Relaxed structures: Cc Cu2GeSe3(010) on P-4m2 AlGaAs2(100) [zincblende (110)]

1 cell of Cu2GeSe3(010) on 2 of AlGaAs2(100), with [001] along [011]; the film is strained by +2.8% and +1.6% in the plane and −1.8% along its normal. The learned potential PET-MAD placed the film on the substrate, for up to three pairs of terminations. DFT then relaxed up to 6 Å on each side of the interface, with the rest of the substrate held and the rest of the film rigid, and the same atoms of each slab alone.

The interface (12 Al, 24 As, 16 Cu, 12 Ga, 8 Ge and 24 Se atoms), relaxed in r2SCAN+rVV10:
96
Lattice="3.9959 5.6719 0 -3.9959 5.6719 0 0 0 60.48" pbc="T T F"
As -2.001 4.082 7.463
As 1.995 4.082 7.463
Ga -0.003 5.254 8.155
Ga -0.003 10.925 8.155
Al -1.998 2.846 9.595
Al 1.998 2.846 9.595
As -0.002 1.431 9.713
As -0.002 7.103 9.713
As -1.995 4.216 11.667
As 2.001 4.216 11.667
Ga 0.004 5.653 11.711
Ga 0.004 11.325 11.711
As 0 1.421 13.689
Al -1.998 2.836 13.689
Al 1.998 2.836 13.689
As 0 7.093 13.689
Ga 0 0 15.687
As -1.998 4.251 15.687
As 1.998 4.251 15.687
Ga 0 5.672 15.687
As 0 1.421 17.685
Al -1.998 2.836 17.685
Al 1.998 2.836 17.685
As 0 7.093 17.685
Ga 0 0 19.683
As -1.998 4.251 19.683
As 1.998 4.251 19.683
Ga 0 5.672 19.683
As 0 1.421 21.681
Al -1.998 2.836 21.681
Al 1.998 2.836 21.681
As 0 7.093 21.681
Ga 0 0 23.679
As -1.998 4.251 23.679
As 1.998 4.251 23.679
Ga 0 5.672 23.679
As -0.006 1.422 25.665
Al -1.998 2.839 25.678
Al 1.986 2.84 25.681
As -0.006 7.097 25.677
Ga -0.011 5.642 27.648
Ga -0.01 0.053 27.695
As -2.031 4.257 27.677
As 2.01 4.256 27.685
Al -1.917 2.809 29.649
As -0.015 7.126 29.643
As -0.017 1.337 29.742
Al 1.884 2.807 29.658
Ge -0.031 5.622 31.581
Cu -0.023 11.251 31.606
Se -2.022 4.175 31.666
Se 1.97 4.177 31.684
Se -0.024 6.976 33.529
Se -0.047 1.3 33.553
Cu -2.037 8.294 33.568
Cu 1.961 8.317 33.554
Se 1.932 4.171 35.439
Ge 0.067 11.214 35.441
Se -2.033 4.088 35.47
Cu -0.113 5.543 35.455
Se -0.073 1.337 37.428
Se -0.05 6.917 37.42
Ge -1.94 8.382 37.441
Cu 1.859 8.385 37.423
Se -2.034 4.147 39.334
Se 1.959 4.148 39.333
Cu -0.042 11.166 39.308
Cu -0.041 5.496 39.358
Se -0.05 1.245 41.248
Cu 1.86 2.713 41.246
Se -0.076 7.011 41.239
Ge 2.055 8.381 41.226
Se 1.948 4.081 43.208
Se -2.071 4.173 43.216
Ge 0.057 5.546 43.229
Cu 3.857 5.549 43.211
Se -0.036 1.311 45.122
Se -0.039 6.984 45.121
Cu -2.039 8.332 45.146
Cu 1.955 8.33 45.097
Se -2.048 4.081 47.036
Se 1.922 4.175 47.027
Cu -0.138 5.549 47.034
Ge 0.057 11.217 47.014
Se -0.059 1.333 49.005
Se -0.053 6.934 48.977
Ge -1.94 8.407 49.029
Cu 1.867 8.386 49.027
Se -2.009 4.193 50.942
Se 1.947 4.178 50.904
Cu -0.033 11.2 50.944
Cu -0.037 5.614 50.991
Cu -2.006 7.889 52.235
Ge 1.961 7.954 52.292
Se -0.069 1.223 52.948
Se 0.017 6.917 53.03

The strained slab of Cc Cu2GeSe3(010) alone (16 Cu, 8 Ge and 24 Se atoms), relaxed in r2SCAN+rVV10:
48
Lattice="3.9959 5.6719 0 -3.9959 5.6719 0 0 0 35.84" pbc="T T F"
Se -2.022 4.084 7.139
Se 1.917 4.055 7.22
Ge -0.061 5.119 7.876
Cu -0.04 10.727 7.89
Cu 1.968 8.432 9.149
Se -0.064 1.333 9.248
Se -0.023 7.039 9.214
Cu -2.055 8.345 9.201
Se 1.929 4.176 11.14
Cu -0.133 5.557 11.116
Ge 0.049 11.241 11.131
Se -2.061 4.099 11.164
Se -0.09 1.342 13.122
Se -0.068 6.922 13.114
Ge -1.958 8.387 13.135
Cu 1.841 8.39 13.117
Se -2.051 4.152 15.028
Se 1.942 4.153 15.027
Cu -0.06 11.171 15.002
Cu -0.058 5.501 15.052
Se -0.068 1.25 16.942
Cu 1.842 2.718 16.94
Se -0.094 7.016 16.933
Ge 2.038 8.386 16.92
Se 1.93 4.086 18.902
Se -2.088 4.178 18.91
Ge 0.04 5.551 18.923
Cu 3.839 5.554 18.905
Se -0.053 1.316 20.816
Se -0.056 6.989 20.815
Cu -2.056 8.337 20.84
Cu 1.938 8.335 20.791
Se -2.065 4.086 22.73
Se 1.904 4.18 22.721
Cu -0.156 5.554 22.728
Ge 0.04 11.222 22.708
Se -0.076 1.338 24.699
Se -0.071 6.939 24.671
Ge -1.957 8.412 24.723
Cu 1.85 8.391 24.721
Se -2.026 4.198 26.636
Se 1.929 4.183 26.598
Cu -0.05 11.205 26.637
Cu -0.054 5.619 26.685
Cu -2.023 7.894 27.929
Ge 1.944 7.959 27.986
Se -0.086 1.228 28.642
Se -0.001 6.922 28.724

The interface (12 Al, 24 As, 16 Cu, 12 Ga, 8 Ge and 24 Se atoms), relaxed in r2SCAN+rVV10:
96
Lattice="3.9959 5.6719 0 -3.9959 5.6719 0 0 0 60.48" pbc="T T F"
As -0.009 1.241 7.459
As -0.009 6.913 7.459
Al -2.006 8.099 8.116
Al 1.989 8.099 8.116
Ga 0 0.022 9.606
Ga 0 5.694 9.606
As -1.999 4.26 9.698
As 1.997 4.26 9.698
As -0.003 1.404 11.673
As -0.003 7.076 11.673
Al -2 8.499 11.698
Al 1.996 8.499 11.698
Ga 0 0 13.683
As -1.998 4.251 13.683
As 1.998 4.251 13.683
Ga 0 5.672 13.683
As 0 1.421 15.681
Al -1.998 2.836 15.681
Al 1.998 2.836 15.681
As 0 7.093 15.681
Ga 0 0 17.679
As -1.998 4.251 17.679
As 1.998 4.251 17.679
Ga 0 5.672 17.679
As 0 1.421 19.677
Al -1.998 2.836 19.677
Al 1.998 2.836 19.677
As 0 7.093 19.677
Ga 0 0 21.675
As -1.998 4.251 21.675
As 1.998 4.251 21.675
Ga 0 5.672 21.675
As 0 1.421 23.673
Al -1.998 2.836 23.673
Al 1.998 2.836 23.673
As 0 7.093 23.673
As 2 4.25 25.667
As -1.996 4.256 25.674
Ga 0.009 5.672 25.668
Ga 3.992 5.673 25.672
As 0.018 1.425 27.671
Al 2.001 2.873 27.695
As -0.012 7.099 27.662
Al 2.001 8.487 27.655
As -1.993 4.289 29.65
Ga 0.112 5.63 29.618
Ga 3.891 5.625 29.628
As 1.999 4.145 29.756
Cu -1.994 8.407 31.632
Ge 1.993 8.453 31.593
Se 0.001 1.343 31.678
Se 0 7.013 31.662
Se -1.987 4.149 33.531
Cu -0.001 5.497 33.548
Se 1.987 4.15 33.561
Cu -0.004 11.147 33.561
Se -0.023 1.346 35.439
Ge -1.889 8.389 35.447
Se 0.007 6.935 35.469
Cu 1.929 8.391 35.459
Se -2.004 4.094 37.422
Se 1.969 4.186 37.43
Ge -3.894 5.558 37.443
Cu -0.095 5.562 37.425
Se 0.006 1.325 39.335
Se 0.008 6.996 39.336
Cu -1.996 8.343 39.31
Cu 2.002 8.344 39.36
Se -2.03 4.188 41.241
Ge 0.102 5.558 41.228
Cu 3.902 5.562 41.248
Se 1.992 4.093 41.25
Se -0.006 1.258 43.21
Ge -1.896 2.722 43.231
Cu 1.903 2.726 43.213
Se -0.029 7.022 43.218
Se -1.992 4.161 45.123
Se 2.006 4.16 45.124
Cu 0.002 5.507 45.099
Cu 0.003 11.18 45.148
Se -0.032 1.352 47.029
Se -0.006 6.929 47.038
Ge -1.896 8.394 47.016
Cu 1.904 8.397 47.036
Se -2.007 4.111 48.979
Se 1.984 4.182 49.007
Ge -3.893 5.584 49.031
Cu -0.086 5.563 49.029
Se -0.007 1.354 50.906
Se 0.034 7.042 50.944
Cu -1.987 8.377 50.946
Cu 2.005 8.463 50.993
Cu 0.036 10.738 52.237
Ge 0.008 5.131 52.294
Se 1.974 4.072 52.95
Se -1.937 4.094 53.032
